Relaxed structures: Pm-3m PrB6(111) on P4/nmm AcOBr(001)

3 cells of PrB6(111) on 5 of AcOBr(001), with [10-1] along [110]; the film is strained by +3.9% and −0.1% in the plane and −1.2% along its normal. The learned potential PET-MAD placed the film on the substrate, for up to three pairs of terminations. DFT then relaxed up to 6 Å on each side of the interface, with the rest of the substrate held and the rest of the film rigid, and the same atoms of each slab alone.

The interface (30 Ac, 90 B, 30 Br, 30 O and 15 Pr atoms), relaxed in r2SCAN+rVV10:
195
Lattice="4.2947 4.2947 0 -12.8842 8.5895 0 0 0 48" pbc="T T F"
Br -6.449 4.301 7.361
Br -2.155 4.301 7.361
Br 2.14 4.301 7.361
Br -10.744 8.596 7.361
Br -6.449 8.596 7.361
Ac 0.003 2.153 8.918
Ac -8.587 6.448 8.918
Ac -4.292 6.448 8.918
Ac 0.003 6.448 8.918
Ac -8.587 10.743 8.918
O -2.142 2.152 10.145
O 2.153 2.153 10.145
O -4.287 4.298 10.145
O 0.008 4.298 10.145
O -6.436 6.447 10.145
O -2.142 6.447 10.145
O -12.876 8.593 10.145
O -8.581 8.593 10.145
O -4.287 8.593 10.145
O -6.436 10.742 10.145
Ac -6.438 4.298 11.389
Ac -2.143 4.298 11.389
Ac 2.152 4.298 11.389
Ac -10.733 8.593 11.389
Ac -6.438 8.593 11.389
Br 0 2.147 12.849
Br -8.589 6.442 12.849
Br -4.295 6.442 12.849
Br 0 6.442 12.849
Br -8.589 10.737 12.849
Br -6.442 4.295 14.869
Br -2.147 4.295 14.869
Br 2.147 4.295 14.869
Br -10.737 8.589 14.869
Br -6.442 8.589 14.869
Ac 0 2.147 16.36
Ac -8.589 6.442 16.36
Ac -4.295 6.442 16.36
Ac 0 6.442 16.36
Ac -8.589 10.737 16.36
O 0 0 17.608
O -2.147 2.147 17.608
O 2.147 2.147 17.608
O -4.295 4.295 17.608
O 0 4.295 17.608
O -6.442 6.442 17.608
O -2.147 6.442 17.608
O -8.589 8.589 17.608
O -4.295 8.589 17.608
O -6.442 10.737 17.608
Ac -6.442 4.295 18.855
Ac -2.147 4.295 18.855
Ac 2.147 4.295 18.855
Ac -10.737 8.589 18.855
Ac -6.442 8.589 18.855
Br 0 2.147 20.346
Br -8.589 6.442 20.346
Br -4.295 6.442 20.346
Br 0 6.442 20.346
Br -8.589 10.737 20.346
Br -6.442 4.295 22.367
Br -2.147 4.295 22.367
Br 2.147 4.295 22.367
Br -10.737 8.589 22.367
Br -6.442 8.589 22.367
Ac 0.025 2.166 23.843
Ac -4.291 6.447 23.845
Ac 0.032 6.474 23.821
Ac -8.595 10.718 23.832
Ac -8.613 6.417 23.852
O -2.112 2.187 25.054
O -4.271 4.316 25.098
O 0.041 4.349 25.062
O -6.458 6.421 25.083
O -2.113 6.473 25.097
O -8.619 8.559 25.102
O -4.306 8.569 25.076
O -10.715 10.73 25.078
O -6.479 10.707 25.106
O -8.576 12.874 25.084
Ac -6.434 4.298 26.326
Ac -2.1 4.333 26.309
Ac 2.177 4.325 26.314
Ac -6.469 8.55 26.345
Ac -10.753 8.575 26.321
Br 0.056 2.283 27.724
Br -8.69 6.252 27.824
Br -4.338 6.497 27.841
Br 0.303 6.551 27.902
Br -8.706 10.627 27.929
B -0.117 1.431 30.65
B 3.055 4.553 30.64
B -2.691 5.971 30.63
B -7.169 8.63 30.62
B -1.128 5.562 30.668
B -6.778 7.068 30.669
B -1.566 7.139 30.672
B -8.354 7.522 30.669
B -12.555 8.45 30.662
Pr -9.676 10.14 31.048
Pr -2.728 2.792 31.061
Pr -4.176 8.486 31.06
B 0.379 2.846 31.349
B 1.62 4.089 31.334
B -4.114 5.505 31.332
B -6.717 10.064 31.322
B -5.365 4.272 31.355
B -0.07 4.54 31.382
B -5.795 5.974 31.385
B -9.774 7.013 31.356
B -7.183 11.744 31.378
B 1.396 3.1 32.795
B -0.318 3.534 32.817
B -4.341 4.524 32.799
B 0.948 4.801 32.819
B -6.052 4.974 32.819
B -4.772 6.225 32.823
B -10.48 7.697 32.814
B -5.748 10.275 32.795
B -7.443 10.716 32.818
Pr -0.244 0.47 33.393
Pr -1.694 6.182 33.395
Pr -7.406 7.622 33.394
B -1.652 3.111 33.752
B -3.371 3.56 33.758
B 1.38 6.139 33.753
B -4.346 7.571 33.753
B -3.085 8.839 33.754
B -10.056 9.023 33.752
B -4.797 9.293 33.757
B -8.79 10.285 33.751
B -10.511 10.736 33.758
B -1.916 2.121 35.188
B -3.63 2.565 35.197
B -2.365 3.832 35.196
B -3.349 7.848 35.189
B -5.063 8.294 35.196
B -9.068 9.286 35.188
B -3.795 9.557 35.196
B -10.779 9.73 35.195
B -9.516 10.998 35.196
Pr 0.717 3.783 35.628
Pr -5.01 5.215 35.628
Pr -6.441 10.941 35.628
B -0.943 1.154 36.135
B -1.934 5.175 36.128
B -0.673 6.435 36.13
B -7.66 6.606 36.128
B -2.375 6.88 36.135
B -6.4 7.867 36.13
B -8.101 8.312 36.135
B -12.126 9.298 36.13
B -9.091 12.333 36.128
B 0.048 1.431 37.57
B 3.072 4.456 37.569
B -0.941 5.444 37.568
B -2.655 5.888 37.569
B -6.667 6.875 37.568
B -1.383 7.157 37.57
B -8.381 7.32 37.569
B -12.393 8.307 37.568
B -7.11 8.589 37.57
Pr -2.622 2.815 37.95
Pr -4.054 8.542 37.95
Pr -9.78 9.973 37.95
B 0.471 2.786 38.519
B 1.717 4.034 38.52
B -5.255 4.218 38.519
B 0.031 4.472 38.537
B -4.009 5.466 38.52
B -5.695 5.904 38.537
B -9.736 6.897 38.52
B -6.687 9.944 38.519
B -7.127 11.63 38.537
B 1.459 3.049 39.993
B -0.223 3.484 40.01
B -4.267 4.481 39.993
B 1.019 4.727 40.013
B -5.949 4.915 40.01
B -4.708 6.159 40.013
B -10.434 7.59 40.013
B -5.699 10.207 39.993
B -7.38 10.642 40.01
Pr -0.227 0.414 40.301
Pr -1.658 6.14 40.301
Pr -7.384 7.572 40.301
B -1.658 3.021 40.701
B -3.224 3.436 40.69
B 1.482 6.167 40.699
B -4.244 7.598 40.699
B -3.09 8.747 40.701
B -9.97 9.03 40.699
B -4.656 9.162 40.69
B -8.816 10.178 40.701
B -10.382 10.594 40.69

The strained slab of Pm-3m PrB6(111) alone (90 B and 15 Pr atoms), relaxed in r2SCAN+rVV10:
105
Lattice="4.2947 4.2947 0 -12.8842 8.5895 0 0 0 24" pbc="T T F"
B -0.071 1.462 6.986
B 3.074 4.605 6.983
B -1.08 5.615 6.991
B -2.652 6.036 6.983
B -6.807 7.047 6.991
B -1.502 7.188 6.986
B -8.379 7.468 6.983
B -12.533 8.478 6.991
B -7.229 8.62 6.986
Pr -2.646 2.88 7.45
Pr -4.077 8.606 7.45
Pr -9.803 10.038 7.45
B 0.404 2.886 7.694
B 1.648 4.131 7.691
B -5.323 4.318 7.694
B -0.045 4.581 7.725
B -4.078 5.563 7.691
B -5.771 6.013 7.725
B -9.804 6.995 7.691
B -6.754 10.044 7.694
B -7.202 11.739 7.725
B 1.402 3.135 9.153
B -0.301 3.575 9.171
B -4.324 4.566 9.153
B 0.964 4.838 9.171
B -6.027 5.006 9.171
B -4.763 6.269 9.171
B -10.489 7.701 9.171
B -5.756 10.293 9.153
B -7.459 10.733 9.171
Pr -0.246 0.491 9.743
Pr -1.677 6.218 9.743
Pr -7.404 7.649 9.743
B -1.639 3.148 10.109
B -3.357 3.599 10.116
B 1.39 6.176 10.108
B -4.336 7.608 10.108
B -3.071 8.875 10.109
B -10.062 9.039 10.108
B -4.788 9.325 10.116
B -8.797 10.306 10.109
B -10.515 10.757 10.116
B -1.91 2.154 11.545
B -3.342 7.88 11.545
B -9.068 9.311 11.545
B -3.619 2.597 11.553
B -2.355 3.862 11.553
B -5.051 8.323 11.553
B -3.787 9.588 11.553
B -10.777 9.755 11.553
B -9.513 11.02 11.553
Pr 0.723 3.813 11.984
Pr -5.003 5.244 11.984
Pr -6.435 10.971 11.984
B -0.937 1.183 12.491
B -1.927 5.204 12.483
B -0.667 6.465 12.486
B -7.654 6.636 12.483
B -2.368 6.909 12.491
B -6.393 7.896 12.486
B -8.095 8.341 12.491
B -12.12 9.328 12.486
B -9.085 12.362 12.483
B 0.054 1.46 13.926
B 3.078 4.486 13.925
B -0.934 5.473 13.924
B -2.648 5.917 13.925
B -6.661 6.905 13.924
B -1.377 7.187 13.926
B -8.375 7.349 13.925
B -12.387 8.336 13.924
B -7.103 8.618 13.926
Pr -2.616 2.845 14.306
Pr -4.047 8.571 14.306
Pr -9.774 10.003 14.306
B 0.477 2.816 14.875
B 1.723 4.064 14.876
B -5.249 4.247 14.875
B 0.037 4.502 14.893
B -4.003 5.495 14.876
B -5.689 5.933 14.893
B -9.729 6.927 14.876
B -6.681 9.974 14.875
B -7.121 11.66 14.893
B 1.465 3.079 16.349
B -4.261 4.51 16.349
B -5.693 10.237 16.349
B -0.216 3.513 16.366
B 1.025 4.756 16.369
B -5.943 4.945 16.366
B -4.701 6.188 16.369
B -10.428 7.62 16.369
B -7.374 10.671 16.366
Pr -0.22 0.443 16.657
Pr -1.652 6.17 16.657
Pr -7.378 7.601 16.657
B -3.218 3.465 17.046
B -4.649 9.191 17.046
B -10.376 10.623 17.046
B -2.806 1.902 17.054
B -1.652 3.05 17.056
B -4.238 7.628 17.054
B -3.083 8.776 17.056
B -9.964 9.059 17.054
B -8.81 10.208 17.056
